Relaxed crystal structures

BeGeN2 (Pna21), relaxed in HSE06:
{"group": "Pna2_1", "cell": {"a": 5.137, "b": 5.893, "c": 4.822}, "sites": [["Be", "4a", 0.0803, 0.1251, 0], ["Ge", "4a", 0.0905, 0.6245, -0.0004], ["N", "4a", 0.0736, 0.1172, 0.3662], ["N", "4a", 0.0892, 0.6324, 0.3857]]}

Ba3SnN (P63/mmc), relaxed in HSE06:
{"group": "P6_3/mmc", "cell": {"a": 7.733, "c": 6.721}, "sites": [["Ba", "6h", 0.8445, 0.689, 0.25], ["Sn", "2c", "1/3", "2/3", 0.25], ["N", "2a", 0, 0, 0]]}

Ba3SnN (P21/c), relaxed in HSE06:
{"group": "P2_1/c", "cell": {"a": 5.966, "b": 7.693, "c": 14.787, "beta": 90.52}, "sites": [["Ba", "4e", 0.4771, 0.0051, 0.1533], ["Ba", "4e", -0.0032, 0.2426, 0.9881], ["Ba", "4e", 1.01, 0.3123, 0.227], ["Sn", "4e", 0.5114, 0.5058, 0.105], ["N", "4e", 0.0606, 0.008, 0.1269]]}

Ba2CaP2 (P21/c), relaxed in HSE06:
{"group": "P2_1/c", "cell": {"a": 9.917, "b": 8.326, "c": 8.193, "beta": 97.52}, "sites": [["Ba", "4e", 0.0706, 0.2291, 0.0355], ["Ba", "4e", 0.3245, 0.6572, 0.9406], ["Ca", "4e", 0.3756, 0.0926, 0.8512], ["P", "4e", 0.1284, 0.5643, 0.2393], ["P", "4e", 0.4081, 0.114, 0.2003]]}

Ba2CaP2 (Cmc21), relaxed in HSE06:
{"group": "Cmc2_1", "cell": {"a": 4.649, "b": 17.683, "c": 8.211}, "sites": [["Ba", "4a", 0, 0.2967, 0.6], ["Ba", "4a", 0, 0.4538, 0.2584], ["Ca", "4a", 0, 0.0943, 0.4019], ["P", "4a", 0, 0.0553, 0.0591], ["P", "4a", 0, 0.3247, -0.0123]]}

Ba3SnN (P4/mmm), relaxed in HSE06:
{"group": "P4/mmm", "cell": {"a": 5.482, "c": 5.636}, "sites": [["Ba", "1a", 0, 0, 0], ["Ba", "2e", 0, 0.5, 0.5], ["Sn", "1c", 0.5, 0.5, 0], ["N", "1b", 0, 0, 0.5]]}

Ba3SnN (P63/mmc), relaxed in r2SCANh:
{"group": "P6_3/mmc", "cell": {"a": 7.717, "c": 6.714}, "sites": [["Ba", "6h", 0.8435, 0.687, 0.25], ["Sn", "2c", "1/3", "2/3", 0.25], ["N", "2a", 0, 0, 0]]}

Ba3SnN (P21/c), relaxed in r2SCANh:
{"group": "P2_1/c", "cell": {"a": 5.941, "b": 7.698, "c": 14.791, "beta": 90.42}, "sites": [["Ba", "4e", 0.4795, -0.0025, 0.1534], ["Ba", "4e", 0.9975, 0.2444, 0.9889], ["Ba", "4e", 0.0103, 0.3088, 0.2259], ["Sn", "4e", 0.511, 0.5008, 0.1049], ["N", "4e", 0.0589, 0.004, 0.1272]]}
